Relaxed structures from a DFT study of a neutral Ga atom on Si's site in clean Si(001)-2×1, calculated in a cell of four dimers

They can include metastable forms and reference structures, such as a clean host or a free molecule. Learned potentials proposed many of the starting structures, and made any amorphous part.

A slab (GaH16Si111, net moment 1 μB), relaxed in r2SCAN+rVV10 with the first 32 atoms held:
128
Lattice="10.8716 0 0 0 10.8716 0 0 0 32.5" pbc="T T F"
H 3.276 0.558 6
H 8.711 0.558 6
H 4.878 2.16 6
H 10.314 2.16 6
H 0.558 3.276 6
H 5.994 3.276 6
H 2.16 4.878 6
H 7.596 4.878 6
H 3.276 5.994 6
H 8.711 5.994 6
H 4.878 7.596 6
H 10.314 7.596 6
H 0.558 8.711 6
H 5.994 8.711 6
H 2.16 10.314 6
H 7.596 10.314 6
Si 4.077 1.359 6.968
Si 9.513 1.359 6.968
Si 1.359 4.077 6.968
Si 6.795 4.077 6.968
Si 4.077 6.795 6.968
Si 9.513 6.795 6.968
Si 1.359 9.513 6.968
Si 6.795 9.513 6.968
Si 0 0 8.327
Si 5.436 0 8.327
Si 2.718 2.718 8.327
Si 8.154 2.718 8.327
Si 0 5.436 8.327
Si 5.436 5.436 8.327
Si 2.718 8.154 8.327
Si 8.154 8.154 8.327
Si 1.359 1.358 9.68
Si 6.794 1.36 9.687
Si 4.077 4.077 9.687
Si 9.514 4.077 9.679
Si 1.358 6.796 9.687
Si 6.795 6.794 9.681
Si 4.077 9.513 9.68
Si 9.512 9.513 9.687
Si 2.718 0 11.036
Si 8.153 0 11.047
Si 0.001 2.718 11.034
Si 5.435 2.718 11.049
Si 2.718 5.437 11.047
Si 8.155 5.434 11.036
Si 0 8.155 11.049
Si 5.436 8.154 11.034
Si 4.071 1.353 12.401
Si 9.518 1.365 12.397
Si 1.354 4.071 12.398
Si 6.802 4.081 12.402
Si 4.082 6.801 12.398
Si 9.507 6.789 12.401
Si 1.364 9.519 12.402
Si 6.788 9.507 12.398
Si 0.009 0.013 13.758
Si 2.712 2.713 13.758
Si 8.161 2.719 13.76
Si 10.862 5.424 13.757
Si 5.449 5.45 13.756
Si 8.145 8.148 13.758
Si 2.724 8.159 13.76
Si 5.425 10.86 13.759
Si 6.796 1.346 15.095
Si 1.356 1.368 15.141
Si 4.088 4.079 15.086
Si 9.507 4.077 15.139
Si 1.359 6.788 15.092
Si 6.794 6.802 15.146
Si 4.074 9.51 15.143
Si 9.514 9.515 15.088
Si 5.447 2.72 16.434
Si 2.731 5.433 16.436
Si 10.867 8.15 16.432
Si 2.715 0.004 16.504
Si 10.865 2.724 16.512
Si 8.151 5.438 16.509
Si 5.433 8.158 16.522
Si 8.152 10.856 16.451
Si 9.473 1.339 17.832
Si 4.106 1.391 17.818
Si 1.387 4.114 17.825
Si 6.772 4.053 17.837
Si 4.053 6.767 17.844
Si 9.532 6.825 17.831
Si 1.325 9.488 17.818
Si 6.819 9.529 17.863
Si 5.481 0.071 19.196
Si 2.744 2.744 19.172
Si 8.137 2.708 19.204
Si 5.398 5.383 19.206
Si 0.055 5.503 19.178
Si 2.681 8.136 19.183
Si 8.165 8.139 19.226
Si 10.81 10.818 19.174
Si 1.386 1.298 20.403
Si 9.586 4.082 20.422
Si 4.102 9.513 20.421
Si 6.798 6.718 20.507
Si 4.04 4.07 20.645
Si 9.471 9.513 20.643
Si 6.789 1.412 20.671
Si 1.351 6.842 20.659
Si 0.04 2.671 21.691
Si 5.44 8.146 21.741
Si 2.737 10.845 21.764
Ga 8.233 5.327 21.926
Si 8.12 0.007 22.037
Si 2.718 5.479 22.032
Si 5.37 2.73 22.083
Si 0.009 8.238 22.061
Si 9.599 1.443 23.2
Si 1.25 4.056 23.225
Si 4.042 1.202 23.31
Si 4.166 6.886 23.286
Si 6.618 9.511 23.273
Si 1.296 9.763 23.327
Si 9.534 6.887 23.44
Si 6.541 4.249 23.473
Si 1.972 2.003 24.033
Si 8.573 3.405 23.992
Si 3.349 8.942 24.028
Si 7.441 7.491 24.1
Si 10.29 4.937 24.404
Si 0.317 0.531 24.754
Si 5.755 5.996 24.842
Si 4.985 10.438 24.758

A slab (GaH16Si111, net moment 1 μB), relaxed in r2SCAN+rVV10 with the first 32 atoms held:
128
Lattice="10.8716 0 0 0 10.8716 0 0 0 32.5" pbc="T T F"
H 3.276 0.558 6
H 8.711 0.558 6
H 4.878 2.16 6
H 10.314 2.16 6
H 0.558 3.276 6
H 5.994 3.276 6
H 2.16 4.878 6
H 7.596 4.878 6
H 3.276 5.994 6
H 8.711 5.994 6
H 4.878 7.596 6
H 10.314 7.596 6
H 0.558 8.711 6
H 5.994 8.711 6
H 2.16 10.314 6
H 7.596 10.314 6
Si 4.077 1.359 6.968
Si 9.513 1.359 6.968
Si 1.359 4.077 6.968
Si 6.795 4.077 6.968
Si 4.077 6.795 6.968
Si 9.513 6.795 6.968
Si 1.359 9.513 6.968
Si 6.795 9.513 6.968
Si 0 0 8.327
Si 5.436 0 8.327
Si 2.718 2.718 8.327
Si 8.154 2.718 8.327
Si 0 5.436 8.327
Si 5.436 5.436 8.327
Si 2.718 8.154 8.327
Si 8.154 8.154 8.327
Si 1.359 1.359 9.681
Si 6.794 1.359 9.687
Si 4.077 4.077 9.684
Si 9.512 4.077 9.681
Si 1.359 6.794 9.687
Si 6.795 6.795 9.681
Si 4.077 9.513 9.681
Si 9.513 9.513 9.686
Si 2.718 0 11.037
Si 8.155 0 11.047
Si 0 2.718 11.037
Si 5.434 2.72 11.045
Si 2.72 5.434 11.045
Si 8.153 5.436 11.037
Si -0.001 8.154 11.047
Si 5.436 8.154 11.037
Si 4.071 1.358 12.399
Si 9.518 1.362 12.4
Si 1.357 4.071 12.399
Si 6.796 4.083 12.399
Si 4.083 6.795 12.398
Si 9.509 6.79 12.401
Si 1.363 9.516 12.401
Si 6.791 9.51 12.401
Si 0.005 0.005 13.761
Si 5.432 0.002 13.756
Si 2.707 2.707 13.762
Si 8.16 2.728 13.754
Si 0 5.431 13.756
Si 5.44 5.441 13.763
Si 8.143 8.143 13.76
Si 2.728 8.157 13.755
Si 1.356 1.353 15.145
Si 6.797 1.368 15.1
Si 4.071 4.074 15.1
Si 9.518 4.077 15.127
Si 1.364 6.794 15.099
Si 6.794 6.792 15.144
Si 4.081 9.515 15.122
Si 9.509 9.509 15.097
Si 8.153 0.002 16.447
Si 0 8.153 16.447
Si 5.434 2.723 16.453
Si 10.862 2.719 16.504
Si 2.715 5.433 16.455
Si 8.165 5.43 16.501
Si 5.432 8.165 16.499
Si 2.726 10.858 16.498
Si 9.489 1.333 17.843
Si 4.092 1.373 17.825
Si 1.379 4.078 17.836
Si 6.779 4.069 17.832
Si 4.068 6.777 17.826
Si 9.54 6.813 17.839
Si 1.342 9.483 17.836
Si 6.818 9.539 17.838
Si 5.461 0.031 19.197
Si 8.088 2.66 19.195
Si 2.774 2.752 19.179
Si 0.025 5.45 19.199
Si 5.422 5.433 19.18
Si 2.665 8.088 19.194
Si 8.21 8.211 19.197
Si 10.856 10.841 19.2
Si 1.374 1.387 20.431
Si 9.474 4.06 20.439
Si 6.812 6.823 20.432
Si 4.048 9.502 20.433
Si 6.781 1.332 20.683
Ga 4.115 4.089 20.652
Si 1.343 6.766 20.673
Si 9.539 9.527 20.651
Si 2.737 0.019 21.779
Si 10.867 2.73 21.767
Si 8.128 5.434 21.784
Si 5.417 8.176 21.778
Si 10.847 8.127 22.041
Si 8.187 10.868 22.048
Si 5.473 2.724 22.082
Si 2.691 5.405 22.057
Si 3.967 1.399 23.319
Si 9.531 1.504 23.311
Si 1.346 3.939 23.323
Si 4.126 6.809 23.273
Si 9.369 6.766 23.318
Si 6.847 9.358 23.301
Si 1.447 9.517 23.277
Si 6.989 4.01 23.357
Si 0.719 0.716 24.046
Si 6.21 6.079 24.047
Si 10.167 4.711 24.085
Si 4.884 10.297 24.078
Si 3.291 8.655 24.427
Si 2.284 2.282 24.753
Si 8.628 3.121 24.818
Si 7.728 7.699 24.764

A slab (GaH16Si111, net moment 1 μB), relaxed in r2SCAN+rVV10 with the first 32 atoms held:
128
Lattice="10.8716 0 0 0 10.8716 0 0 0 32.5" pbc="T T F"
H 3.276 0.558 6
H 8.711 0.558 6
H 4.878 2.16 6
H 10.314 2.16 6
H 0.558 3.276 6
H 5.994 3.276 6
H 2.16 4.878 6
H 7.596 4.878 6
H 3.276 5.994 6
H 8.711 5.994 6
H 4.878 7.596 6
H 10.314 7.596 6
H 0.558 8.711 6
H 5.994 8.711 6
H 2.16 10.314 6
H 7.596 10.314 6
Si 4.077 1.359 6.968
Si 9.513 1.359 6.968
Si 1.359 4.077 6.968
Si 6.795 4.077 6.968
Si 4.077 6.795 6.968
Si 9.513 6.795 6.968
Si 1.359 9.513 6.968
Si 6.795 9.513 6.968
Si 0 0 8.327
Si 5.436 0 8.327
Si 2.718 2.718 8.327
Si 8.154 2.718 8.327
Si 0 5.436 8.327
Si 5.436 5.436 8.327
Si 2.718 8.154 8.327
Si 8.154 8.154 8.327
Si 1.358 1.359 9.681
Si 6.795 1.359 9.687
Si 4.077 4.077 9.684
Si 9.513 4.077 9.681
Si 1.359 6.795 9.687
Si 6.795 6.795 9.681
Si 4.077 9.513 9.681
Si 9.513 9.512 9.686
Si 2.718 0 11.037
Si 8.154 -0.001 11.047
Si -0.001 2.718 11.037
Si 5.434 2.72 11.045
Si 2.72 5.434 11.045
Si 8.154 5.436 11.037
Si 0 8.154 11.047
Si 5.436 8.154 11.037
Si 4.071 1.358 12.399
Si 9.516 1.363 12.401
Si 1.358 4.071 12.398
Si 6.796 4.082 12.399
Si 4.083 6.796 12.398
Si 9.509 6.791 12.401
Si 1.364 9.517 12.401
Si 6.791 9.508 12.4
Si 0.01 0.01 13.76
Si 2.713 2.714 13.763
Si 8.152 2.721 13.756
Si 5.446 5.447 13.762
Si 10.868 5.426 13.754
Si 8.149 8.148 13.761
Si 2.723 8.154 13.755
Si 5.426 10.865 13.754
Si 1.361 1.36 15.144
Si 6.785 1.356 15.099
Si 4.08 4.082 15.1
Si 9.51 4.073 15.122
Si 1.36 6.789 15.099
Si 6.8 6.799 15.145
Si 4.075 9.508 15.127
Si 9.516 9.516 15.097
Si 8.152 0 16.447
Si 0.002 8.154 16.447
Si 5.432 2.72 16.453
Si 10.859 2.722 16.499
Si 2.721 5.438 16.455
Si 8.167 5.429 16.498
Si 5.434 8.164 16.503
Si 2.723 10.861 16.5
Si 9.485 1.337 17.836
Si 4.085 1.376 17.831
Si 1.375 4.087 17.826
Si 6.78 4.064 17.825
Si 4.073 6.776 17.835
Si 9.541 6.814 17.836
Si 1.34 9.487 17.839
Si 6.819 9.537 17.842
Si 5.493 0.067 19.195
Si 2.72 2.732 19.178
Si 8.123 2.694 19.197
Si 5.399 5.382 19.178
Si 0.065 5.49 19.195
Si 2.703 8.129 19.199
Si 8.183 8.17 19.2
Si 10.812 10.817 19.196
Si 1.333 1.339 20.429
Si 9.527 4.102 20.434
Si 6.768 6.777 20.43
Si 4.097 9.548 20.439
Si 6.819 1.376 20.683
Ga 4.061 4.043 20.651
Si 1.385 6.814 20.673
Si 9.495 9.49 20.651
Si 2.723 0.023 21.78
Si 10.857 2.733 21.776
Si 8.138 5.413 21.778
Si 5.428 8.155 21.77
Si 0.023 8.182 22.043
Si 5.427 2.687 22.081
Si 2.743 5.465 22.06
Si 8.155 10.843 22.051
Si 9.665 1.315 23.3
Si 1.331 4.04 23.279
Si 6.748 4.194 23.32
Si 9.496 6.716 23.277
Si 4.208 6.813 23.325
Si 6.643 9.506 23.316
Si 1.382 9.665 23.317
Si 4.131 1.175 23.351
Si 2.064 1.959 24.05
Si 7.424 7.445 24.049
Si 8.723 3.28 24.078
Si 3.436 8.865 24.085
Si 10.358 4.876 24.434
Si 0.45 0.434 24.765
Si 5.864 5.873 24.758
Si 5.022 10.41 24.815

A slab (GaH16Si111, net moment 1 μB), relaxed in r2SCAN+rVV10 with the first 32 atoms held:
128
Lattice="10.8716 0 0 0 10.8716 0 0 0 32.5" pbc="T T F"
H 3.276 0.558 6
H 8.711 0.558 6
H 4.878 2.16 6
H 10.314 2.16 6
H 0.558 3.276 6
H 5.994 3.276 6
H 2.16 4.878 6
H 7.596 4.878 6
H 3.276 5.994 6
H 8.711 5.994 6
H 4.878 7.596 6
H 10.314 7.596 6
H 0.558 8.711 6
H 5.994 8.711 6
H 2.16 10.314 6
H 7.596 10.314 6
Si 4.077 1.359 6.968
Si 9.513 1.359 6.968
Si 1.359 4.077 6.968
Si 6.795 4.077 6.968
Si 4.077 6.795 6.968
Si 9.513 6.795 6.968
Si 1.359 9.513 6.968
Si 6.795 9.513 6.968
Si 0 0 8.327
Si 5.436 0 8.327
Si 2.718 2.718 8.327
Si 8.154 2.718 8.327
Si 0 5.436 8.327
Si 5.436 5.436 8.327
Si 2.718 8.154 8.327
Si 8.154 8.154 8.327
Si 1.358 1.36 9.68
Si 6.796 1.358 9.687
Si 4.077 4.076 9.687
Si 9.512 4.078 9.681
Si 1.36 6.794 9.688
Si 6.792 6.796 9.679
Si 4.077 9.513 9.68
Si 9.514 9.512 9.687
Si 2.718 0.001 11.033
Si 8.156 0 11.049
Si 0 2.718 11.036
Si 5.437 2.717 11.048
Si 2.718 5.434 11.049
Si 8.151 5.439 11.033
Si 0.001 8.153 11.048
Si 5.434 8.153 11.037
Si 4.072 1.353 12.399
Si 9.519 1.365 12.402
Si 1.353 4.07 12.401
Si 6.8 4.085 12.397
Si 4.081 6.798 12.403
Si 9.504 6.791 12.398
Si 1.367 9.518 12.397
Si 6.792 9.506 12.399
Si 0.014 0.009 13.758
Si 2.715 2.711 13.759
Si 8.16 2.73 13.757
Si 5.449 5.446 13.761
Si 10.854 5.424 13.755
Si 8.15 8.15 13.763
Si 2.72 8.158 13.759
Si 5.427 10.859 13.755
Si 1.37 1.355 15.141
Si 6.787 1.365 15.084
Si 4.076 4.084 15.095
Si 9.509 4.074 15.147
Si 1.337 6.797 15.086
Si 6.805 6.792 15.146
Si 4.086 9.497 15.136
Si 9.516 9.523 15.097
Si 8.152 0.02 16.433
Si 5.436 2.723 16.443
Si 2.703 5.449 16.426
Si 0.007 2.713 16.506
Si 8.157 5.434 16.527
Si 5.445 8.145 16.515
Si 10.854 8.149 16.453
Si 2.732 10.857 16.501
Si 9.492 1.34 17.838
Si 4.112 1.37 17.827
Si 1.387 4.105 17.823
Si 6.761 4.058 17.847
Si 4.05 6.752 17.824
Si 1.347 9.475 17.823
Si 6.846 9.536 17.819
Si 9.52 6.828 17.87
Si 5.523 0.046 19.177
Si 2.736 2.725 19.17
Si 8.145 2.718 19.205
Si 5.346 5.37 19.2
Si 0.061 5.483 19.199
Si 2.706 8.117 19.189
Si 8.152 8.198 19.232
Si 10.839 10.81 19.173
Si 1.279 1.402 20.406
Si 4.048 9.601 20.405
Si 9.491 4.164 20.474
Ga 6.683 6.811 20.507
Si 6.864 1.348 20.65
Si 4.079 3.994 20.627
Si 9.556 9.46 20.627
Si 1.423 6.772 20.662
Si 2.652 0.068 21.712
Si 10.832 2.757 21.779
Si 8.128 5.491 21.878
Si 5.506 2.696 22.035
Si 2.756 5.341 22.043
Si 0.029 8.087 22.046
Si 5.212 8.326 21.959
Si 8.263 10.857 22.019
Si 4.142 1.182 23.232
Si 1.453 9.582 23.195
Si 9.765 1.275 23.328
Si 1.28 3.98 23.308
Si 6.912 9.372 23.256
Si 6.904 4.108 23.352
Si 4.321 6.544 23.368
Si 9.685 6.529 23.399
Si 3.441 8.569 23.921
Si 2.089 1.905 24.007
Si 7.608 7.284 24.02
Si 8.964 3.316 24.078
Si 5.043 10.205 24.386
Si 0.556 0.306 24.749
Si 6.004 5.754 24.824
Si 10.569 4.87 24.859

A slab (GaH16Si111, net moment 1 μB), relaxed in r2SCAN+rVV10 with the first 32 atoms held:
128
Lattice="10.8716 0 0 0 10.8716 0 0 0 32.5" pbc="T T F"
H 3.276 0.558 6
H 8.711 0.558 6
H 4.878 2.16 6
H 10.314 2.16 6
H 0.558 3.276 6
H 5.994 3.276 6
H 2.16 4.878 6
H 7.596 4.878 6
H 3.276 5.994 6
H 8.711 5.994 6
H 4.878 7.596 6
H 10.314 7.596 6
H 0.558 8.711 6
H 5.994 8.711 6
H 2.16 10.314 6
H 7.596 10.314 6
Si 4.077 1.359 6.968
Si 9.513 1.359 6.968
Si 1.359 4.077 6.968
Si 6.795 4.077 6.968
Si 4.077 6.795 6.968
Si 9.513 6.795 6.968
Si 1.359 9.513 6.968
Si 6.795 9.513 6.968
Si 0 0 8.327
Si 5.436 0 8.327
Si 2.718 2.718 8.327
Si 8.154 2.718 8.327
Si 0 5.436 8.327
Si 5.436 5.436 8.327
Si 2.718 8.154 8.327
Si 8.154 8.154 8.327
Si 1.358 1.359 9.68
Si 6.794 1.361 9.686
Si 4.079 4.076 9.686
Si 9.51 4.078 9.679
Si 1.36 6.795 9.687
Si 6.796 6.792 9.679
Si 4.076 9.511 9.68
Si 9.513 9.514 9.688
Si 2.717 -0.001 11.038
Si 8.154 0.005 11.047
Si 10.867 2.718 11.035
Si 2.723 5.436 11.047
Si 8.154 5.436 11.04
Si 5.436 8.149 11.034
Si 5.436 2.718 11.053
Si 0 8.154 11.051
Si 4.07 1.352 12.403
Si 9.514 1.369 12.405
Si 1.354 4.072 12.388
Si 6.799 4.083 12.405
Si 4.086 6.797 12.405
Si 9.509 6.791 12.403
Si 1.364 9.518 12.404
Si 6.789 9.508 12.387
Si 0.003 0.008 13.765
Si 2.699 2.711 13.755
Si 8.161 2.732 13.773
Si 0.004 5.426 13.756
Si 5.444 5.44 13.775
Si 2.73 8.163 13.767
Si 8.139 8.152 13.754
Si 5.432 10.855 13.755
Si 1.352 1.36 15.146
Si 6.78 1.359 15.089
Si 4.07 4.059 15.093
Si 9.518 4.099 15.141
Si 1.364 6.795 15.099
Si 6.807 6.799 15.14
Si 4.08 9.515 15.149
Si 9.506 9.511 15.096
Si 8.149 0.007 16.444
Si 5.426 2.705 16.441
Si 2.726 5.432 16.45
Si 2.711 -0.001 16.521
Si 10.861 2.722 16.517
Si 8.167 5.452 16.512
Si 5.437 8.146 16.52
Si 0.005 8.159 16.451
Si 9.48 1.335 17.846
Si 4.093 1.386 17.827
Si 1.38 4.104 17.837
Ga 6.766 4.065 17.842
Si 9.538 6.831 17.828
Si 1.328 9.493 17.838
Si 6.818 9.543 17.836
Si 4.048 6.769 17.853
Si 5.453 0.03 19.194
Si 8.109 2.641 19.228
Si 2.771 2.778 19.199
Si 5.396 5.431 19.238
Si 0.011 5.452 19.198
Si 2.653 8.104 19.194
Si 8.203 8.212 19.199
Si 10.841 10.848 19.201
Si 1.373 1.381 20.44
Si 4.067 9.483 20.436
Si 9.491 4.044 20.456
Si 6.805 6.834 20.456
Si 6.778 1.328 20.67
Si 4.076 4.114 20.678
Si 1.324 6.777 20.657
Si 9.517 9.539 20.675
Si 0.007 2.694 21.81
Si 8.154 5.439 21.774
Si 5.439 8.169 21.805
Si 2.704 10.856 21.755
Si 5.443 2.733 22.051
Si 2.709 5.459 22.073
Si 10.852 8.143 22.064
Si 8.122 10.862 22.092
Si 3.987 1.312 23.267
Si 9.444 1.53 23.332
Si 1.313 4.011 23.316
Si 6.918 4.109 23.309
Si 9.335 6.812 23.331
Si 4.052 6.964 23.332
Si 1.495 9.499 23.289
Si 6.801 9.357 23.375
Si 0.565 0.609 24.059
Si 10.113 4.761 24.073
Si 6.11 6.162 24.057
Si 4.731 10.119 24.069
Si 2.187 2.185 24.487
Si 8.549 3.19 24.777
Si 7.701 7.702 24.82
Si 3.114 8.592 24.79

A slab (GaH16Si111), relaxed in r2SCAN+rVV10 with the first 32 atoms held:
128
Lattice="10.8716 0 0 0 10.8716 0 0 0 32.5" pbc="T T F"
H 3.276 0.558 6
H 8.711 0.558 6
H 4.878 2.16 6
H 10.314 2.16 6
H 0.558 3.276 6
H 5.994 3.276 6
H 2.16 4.878 6
H 7.596 4.878 6
H 3.276 5.994 6
H 8.711 5.994 6
H 4.878 7.596 6
H 10.314 7.596 6
H 0.558 8.711 6
H 5.994 8.711 6
H 2.16 10.314 6
H 7.596 10.314 6
Si 4.077 1.359 6.968
Si 9.513 1.359 6.968
Si 1.359 4.077 6.968
Si 6.795 4.077 6.968
Si 4.077 6.795 6.968
Si 9.513 6.795 6.968
Si 1.359 9.513 6.968
Si 6.795 9.513 6.968
Si 0 0 8.327
Si 5.436 0 8.327
Si 2.718 2.718 8.327
Si 8.154 2.718 8.327
Si 0 5.436 8.327
Si 5.436 5.436 8.327
Si 2.718 8.154 8.327
Si 8.154 8.154 8.327
Si 1.358 1.358 9.68
Si 6.794 1.361 9.686
Si 4.079 4.076 9.686
Si 9.51 4.078 9.679
Si 1.36 6.795 9.688
Si 6.796 6.792 9.678
Si 4.077 9.512 9.68
Si 9.513 9.514 9.687
Si 2.717 -0.001 11.039
Si 8.154 0.005 11.049
Si 10.867 2.718 11.034
Si 2.723 5.436 11.049
Si 8.154 5.436 11.041
Si 5.436 8.149 11.035
Si 5.435 2.717 11.055
Si 0.001 8.155 11.053
Si 4.069 1.351 12.404
Si 9.515 1.369 12.405
Si 1.354 4.071 12.388
Si 6.801 4.082 12.406
Si 4.086 6.797 12.406
Si 9.509 6.792 12.404
Si 1.365 9.518 12.406
Si 6.789 9.506 12.388
Si 0.009 0.014 13.769
Si 2.701 2.714 13.758
Si 8.158 2.727 13.777
Si 5.45 5.445 13.776
Si 10.87 5.422 13.756
Si 2.727 8.158 13.77
Si 8.145 8.157 13.758
Si 5.427 10.849 13.757
Si 6.776 1.35 15.089
Si 4.076 4.064 15.09
Si 9.516 4.092 15.142
Si 1.358 6.789 15.099
Si 6.815 6.802 15.143
Si 9.514 9.519 15.099
Si 1.36 1.364 15.153
Si 4.077 9.507 15.152
Si 5.423 2.704 16.44
Si 8.147 0.007 16.451
Si 10.864 2.724 16.527
Si 2.725 5.431 16.45
Si 8.17 5.452 16.52
Si 5.441 8.145 16.528
Si 0.006 8.16 16.454
Si 2.715 10.868 16.532
Si 4.103 1.383 17.833
Si 1.387 4.104 17.845
Ga 6.772 4.051 17.834
Si 9.545 6.829 17.833
Si 1.333 9.486 17.843
Si 6.823 9.539 17.845
Si 9.478 1.337 17.85
Si 4.054 6.761 17.85
Si 5.5 0.064 19.205
Si 2.745 2.741 19.205
Si 5.357 5.383 19.248
Si 0.055 5.495 19.205
Si 2.696 8.131 19.216
Si 8.171 8.169 19.212
Si 10.806 10.81 19.209
Si 8.145 2.681 19.258
Si 1.334 1.34 20.437
Si 4.112 9.532 20.442
Si 9.551 4.094 20.459
Si 6.758 6.775 20.456
Si 6.826 1.366 20.697
Si 4.04 4.061 20.694
Si 1.376 6.813 20.682
Si 9.48 9.49 20.683
Si 0.021 2.718 21.808
Si 8.154 5.433 21.786
Si 5.439 8.166 21.812
Si 2.718 10.869 21.766
Si 5.431 2.713 22.084
Si 2.703 5.434 22.103
Si 10.865 8.152 22.087
Si 8.148 10.858 22.116
Si 4.061 1.206 23.313
Si 9.671 1.355 23.334
Si 6.798 4.218 23.322
Si 9.494 6.65 23.331
Si 4.228 6.784 23.336
Si 1.36 9.67 23.308
Si 1.199 4.096 23.368
Si 6.637 9.516 23.368
Si 2.011 2.034 24.071
Si 8.862 3.42 24.063
Si 7.43 7.443 24.081
Si 3.415 8.847 24.057
Si 0.456 0.44 24.788
Si 10.407 5.006 24.801
Si 5.872 5.855 24.79
Si 4.959 10.434 24.792

A slab (GaH16Si111), relaxed in r2SCAN+rVV10 with the first 32 atoms held:
128
Lattice="10.8716 0 0 0 10.8716 0 0 0 32.5" pbc="T T F"
H 3.276 0.558 6
H 8.711 0.558 6
H 4.878 2.16 6
H 10.314 2.16 6
H 0.558 3.276 6
H 5.994 3.276 6
H 2.16 4.878 6
H 7.596 4.878 6
H 3.276 5.994 6
H 8.711 5.994 6
H 4.878 7.596 6
H 10.314 7.596 6
H 0.558 8.711 6
H 5.994 8.711 6
H 2.16 10.314 6
H 7.596 10.314 6
Si 4.077 1.359 6.968
Si 9.513 1.359 6.968
Si 1.359 4.077 6.968
Si 6.795 4.077 6.968
Si 4.077 6.795 6.968
Si 9.513 6.795 6.968
Si 1.359 9.513 6.968
Si 6.795 9.513 6.968
Si 0 0 8.327
Si 5.436 0 8.327
Si 2.718 2.718 8.327
Si 8.154 2.718 8.327
Si 0 5.436 8.327
Si 5.436 5.436 8.327
Si 2.718 8.154 8.327
Si 8.154 8.154 8.327
Si 1.359 1.359 9.682
Si 6.795 1.352 9.682
Si 4.076 4.076 9.689
Si 9.52 4.077 9.674
Si 1.352 6.795 9.682
Si 6.795 6.795 9.681
Si 4.077 9.52 9.674
Si 9.513 9.512 9.69
Si 2.721 0.001 11.048
Si 0.001 2.721 11.048
Si 8.159 5.427 11.037
Si 5.427 8.159 11.037
Si 5.445 2.713 11.052
Si 2.713 5.445 11.052
Si 10.87 8.15 11.062
Si 8.151 10.87 11.062
Si 4.071 1.36 12.41
Si 9.519 1.364 12.409
Si 1.36 4.071 12.41
Si 6.808 4.075 12.377
Si 4.075 6.808 12.377
Si 9.499 6.788 12.411
Si 1.364 9.519 12.409
Si 6.789 9.499 12.411
Si 0.012 0.012 13.783
Si 2.707 2.707 13.789
Si 8.153 2.731 13.771
Si 10.86 5.424 13.771
Ga 5.45 5.45 13.799
Si 2.731 8.153 13.772
Si 8.151 8.151 13.79
Si 5.424 10.86 13.771
Si 6.784 1.362 15.104
Si 4.065 4.065 15.115
Si 1.362 6.784 15.103
Si 9.52 9.52 15.103
Si 1.358 1.358 15.157
Si 9.503 4.081 15.156
Si 6.814 6.814 15.175
Si 4.081 9.503 15.156
Si 8.15 0.002 16.459
Si 5.418 2.712 16.469
Si 10.869 2.722 16.535
Si 2.711 5.418 16.469
Si 8.162 5.452 16.547
Si 0.002 8.15 16.459
Si 5.452 8.162 16.547
Si 2.722 10.869 16.535
Si 6.765 4.05 17.845
Si 4.05 6.766 17.844
Si 9.482 1.334 17.851
Si 4.108 1.376 17.868
Si 1.375 4.108 17.868
Si 9.552 6.819 17.867
Si 1.334 9.482 17.851
Si 6.82 9.552 17.867
Si 5.497 0.06 19.237
Si 2.737 2.739 19.221
Si 8.128 2.698 19.219
Si 5.375 5.376 19.212
Si 0.06 5.497 19.239
Si 2.697 8.128 19.22
Si 8.18 8.178 19.222
Si 10.812 10.811 19.214
Si 1.333 1.334 20.455
Si 9.53 4.099 20.461
Si 6.771 6.77 20.45
Si 4.1 9.531 20.459
Si 6.82 1.386 20.699
Si 4.053 4.057 20.69
Si 1.385 6.819 20.702
Si 9.494 9.491 20.694
Si 2.717 -0.001 21.792
Si 10.87 2.716 21.794
Si 8.147 5.434 21.794
Si 5.436 8.148 21.792
Si 8.159 -0.001 22.101
Si 5.435 2.723 22.096
Si 2.721 5.438 22.103
Si 0.001 8.156 22.107
Si 4.078 1.207 23.331
Si 9.671 1.357 23.342
Si 1.203 4.077 23.336
Si 6.79 4.233 23.339
Si 9.504 6.639 23.338
Si 4.233 6.798 23.341
Si 6.644 9.505 23.334
Si 1.365 9.671 23.344
Si 2.023 2.023 24.071
Si 8.847 3.413 24.071
Si 7.44 7.441 24.075
Si 3.431 8.865 24.07
Si 0.457 0.455 24.798
Si 10.416 4.982 24.789
Si 5.871 5.873 24.806
Si 5.002 10.435 24.79
